Relaxed crystal structures

Mo3O8 (Cmmm), relaxed in r2SCAN:
{"group": "Cmmm", "cell": {"a": 20.484, "b": 3.784, "c": 3.775}, "sites": [["Mo", "2a", 0, 0, 0], ["Mo", "4g", 0.1838, 0, 0], ["O", "2b", 0.5, 0, 0], ["O", "2d", 0, 0, 0.5], ["O", "4g", 0.0984, 0, 0], ["O", "4g", 0.2935, 0, 0], ["O", "4h", 0.1894, 0, 0.5]]}

V3O8 (Cmmm), relaxed in r2SCAN:
{"group": "Cmmm", "cell": {"a": 20.18, "b": 3.583, "c": 3.597}, "sites": [["V", "2a", 0, 0, 0], ["V", "4g", 0.1779, 0, 0], ["O", "2b", 0.5, 0, 0], ["O", "2d", 0, 0, 0.5], ["O", "4g", 0.096, 0, 0], ["O", "4g", 0.2977, 0, 0], ["O", "4h", 0.1923, 0, 0.5]]}

Pa3O8 (P-62m), relaxed in r2SCAN:
{"group": "P-62m", "cell": {"a": 6.903, "c": 4.2}, "sites": [["Pa", "3f", 0.3562, 0, 0], ["O", "3f", 0.7349, 0, 0], ["O", "2c", "1/3", "2/3", 0], ["O", "3g", 0.3656, 0, 0.5]]}

Np3O8 (Pm), relaxed in r2SCAN:
{"group": "Pm", "cell": {"a": 6.622, "b": 4.106, "c": 6.719, "beta": 115.4}, "sites": [["Np", "1a", 0, 0, 0], ["Np", "1a", 0.3118, 0, 0.6799], ["Np", "1a", 0.6268, 0, 0.3594], ["O", "1a", 0.2841, 0, 0.3555], ["O", "1a", 0.3511, 0, 0.0042], ["O", "1a", 0.6359, 0, 0.7281], ["O", "1a", 0.8303, 0, 0.2008], ["O", "1a", 0.9906, 0, 0.6497], ["O", "1b", 0.0016, 0.5, 0.9983], ["O", "1b", 0.3109, 0.5, 0.6789], ["O", "1b", 0.625, 0.5, 0.3619]]}

Tc3O8 (Pmma), relaxed in r2SCAN:
{"group": "Pmma", "cell": {"a": 16.356, "b": 3.718, "c": 8.791}, "sites": [["Tc", "2e", 0.25, 0, 0.7049], ["Tc", "2e", 0.25, 0, 0.0643], ["Tc", "4i", 0.0559, 0, 0.8123], ["Tc", "4i", 0.1332, 0, 0.4049], ["O", "2a", 0, 0, 0], ["O", "4i", 0.0274, 0, 0.3234], ["O", "4i", 0.1686, 0, 0.2056], ["O", "4i", 0.1749, 0, 0.8858], ["O", "4i", 0.1319, 0, 0.6328], ["O", "2e", 0.25, 0, 0.4777], ["O", "2f", 0.25, 0.5, 0.7045], ["O", "2f", 0.25, 0.5, 0.0583], ["O", "4j", 0.0592, 0.5, 0.8158], ["O", "4j", 0.1325, 0.5, 0.4121]]}

Tc3O8 (P4/mmm), relaxed in r2SCAN:
{"group": "P4/mmm", "cell": {"a": 3.717, "c": 11.682}, "sites": [["Tc", "1a", 0, 0, 0], ["Tc", "2g", 0, 0, 0.3163], ["O", "2f", 0, 0.5, 0], ["O", "2g", 0, 0, 0.1647], ["O", "4i", 0, 0.5, 0.3389]]}

Os3O8 (Cmmm), relaxed in r2SCAN:
{"group": "Cmmm", "cell": {"a": 19.89, "b": 3.828, "c": 3.709}, "sites": [["Os", "2a", 0, 0, 0], ["Os", "4g", 0.1865, 0, 0], ["O", "2b", 0.5, 0, 0], ["O", "2d", 0, 0, 0.5], ["O", "4g", 0.0929, 0, 0], ["O", "4g", 0.2886, 0, 0], ["O", "4h", 0.1877, 0, 0.5]]}

Cr3O8 (Cmmm), relaxed in r2SCAN:
{"group": "Cmmm", "cell": {"a": 19.358, "b": 3.551, "c": 3.536}, "sites": [["Cr", "2a", 0, 0, 0], ["Cr", "4g", 0.1826, 0, 0], ["O", "2b", 0.5, 0, 0], ["O", "2d", 0, 0, 0.5], ["O", "4g", 0.0991, 0, 0], ["O", "4g", 0.2952, 0, 0], ["O", "4h", 0.1913, 0, 0.5]]}

Ru3O8 (Pmma), relaxed in r2SCAN:
{"group": "Pmma", "cell": {"a": 16.209, "b": 3.687, "c": 8.767}, "sites": [["Ru", "2e", 0.25, 0, 0.7045], ["Ru", "2e", 0.25, 0, 0.0655], ["Ru", "4i", 0.0552, 0, 0.8116], ["Ru", "4i", 0.1348, 0, 0.3983], ["O", "2a", 0, 0, 0], ["O", "4i", 0.0219, 0, 0.343], ["O", "4i", 0.159, 0, 0.1914], ["O", "4i", 0.1756, 0, 0.886], ["O", "4i", 0.1337, 0, 0.6316], ["O", "2e", 0.25, 0, 0.4706], ["O", "2f", 0.25, 0.5, 0.7025], ["O", "2f", 0.25, 0.5, 0.0629], ["O", "4j", 0.0581, 0.5, 0.8154], ["O", "4j", 0.135, 0.5, 0.4053]]}
